Relaxed point defects in TiWC2 (P63/mmc)

Each is one defect in a periodic cell, named by the atoms that it adds and removes. Nearby atoms may have rearranged, and its site needn't be the most stable one. Unless it was free, the lattice is the bulk crystal's, which may come from another functional.

O in place of one C atom (C47OTi24W24), relaxed in r2SCAN:
96
Lattice="0 0 10.2873 9.038 5.2181 0 -9.038 5.2181 0" pbc="T T T"
Ti -6.029 5.223 0.012
Ti -3.022 5.233 0.007
Ti 0.003 5.213 0.012
Ti 3.028 5.233 0.007
Ti 6.034 5.223 0.012
Ti -4.499 7.833 0.007
Ti -1.509 7.811 0.007
Ti 1.514 7.811 0.007
Ti 4.504 7.833 0.007
O 0.003 1.741 1.227
C -2.99 1.741 1.263
C 2.995 1.74 1.262
C -4.514 4.348 1.273
C -1.493 4.332 1.263
C 1.498 4.332 1.263
C 4.519 4.348 1.273
C -7.539 4.368 1.263
C 7.544 4.368 1.262
C -3.01 6.959 1.271
C 0.003 6.962 1.273
C 3.015 6.959 1.271
W -6.024 3.48 2.572
W -2.989 3.468 2.565
W 0.003 3.497 2.612
W 2.994 3.468 2.565
W 6.029 3.48 2.571
W -7.515 6.081 2.612
W -4.517 6.09 2.572
W -1.504 6.088 2.572
W 1.509 6.088 2.572
W 4.522 6.09 2.571
W 7.52 6.081 2.612
W 0.003 8.723 2.565
C 0.003 1.741 3.859
C -4.507 4.345 3.875
C 4.512 4.345 3.875
C -7.52 4.364 3.882
C -1.487 4.35 3.882
C 1.492 4.35 3.882
C 7.525 4.364 3.882
C -6.031 6.944 3.882
C 6.036 6.944 3.882
C -3.01 6.959 3.878
C 0.003 6.97 3.875
C 3.015 6.959 3.878
Ti -4.516 2.609 5.143
Ti -3.008 5.22 5.143
Ti 3.013 5.22 5.143
Ti -4.517 7.827 5.143
Ti -1.505 7.83 5.143
Ti 1.51 7.83 5.143
Ti 0.003 0.002 5.164
Ti -1.503 2.61 5.164
Ti 1.509 2.61 5.164
Ti -6.015 5.215 5.153
Ti 0.003 5.229 5.153
Ti 6.02 5.215 5.153
C -1.507 0.869 6.414
C -6.017 3.478 6.414
C -3.007 3.479 6.412
C 0.003 3.484 6.414
C 3.013 3.479 6.412
C 6.022 3.478 6.414
C -7.526 6.087 6.414
C -4.511 6.086 6.413
C -1.503 6.095 6.414
C 1.508 6.095 6.414
C 4.517 6.086 6.414
C 0.003 8.701 6.412
W 0.003 1.741 7.723
W -7.526 4.35 7.717
W -4.514 4.349 7.723
W 4.52 4.349 7.723
W -1.502 4.353 7.717
W 1.507 4.353 7.717
W 7.531 4.35 7.717
W -6.021 6.956 7.717
W -3.01 6.959 7.719
W 0.003 6.961 7.723
W 3.015 6.959 7.719
W 6.026 6.956 7.717
C -1.507 0.869 9.02
C -6.021 3.479 9.027
C -3.015 3.483 9.024
C 0.002 3.484 9.02
C 3.02 3.483 9.024
C 6.026 3.479 9.027
C -7.526 6.087 9.02
C -4.515 6.088 9.026
C -1.504 6.091 9.027
C 1.509 6.091 9.027
C 4.52 6.088 9.027
C 0.003 8.692 9.024
Ti -1.566 2.646 10.201
Ti 1.571 2.646 10.2
Ti 0.003 10.366 10.2
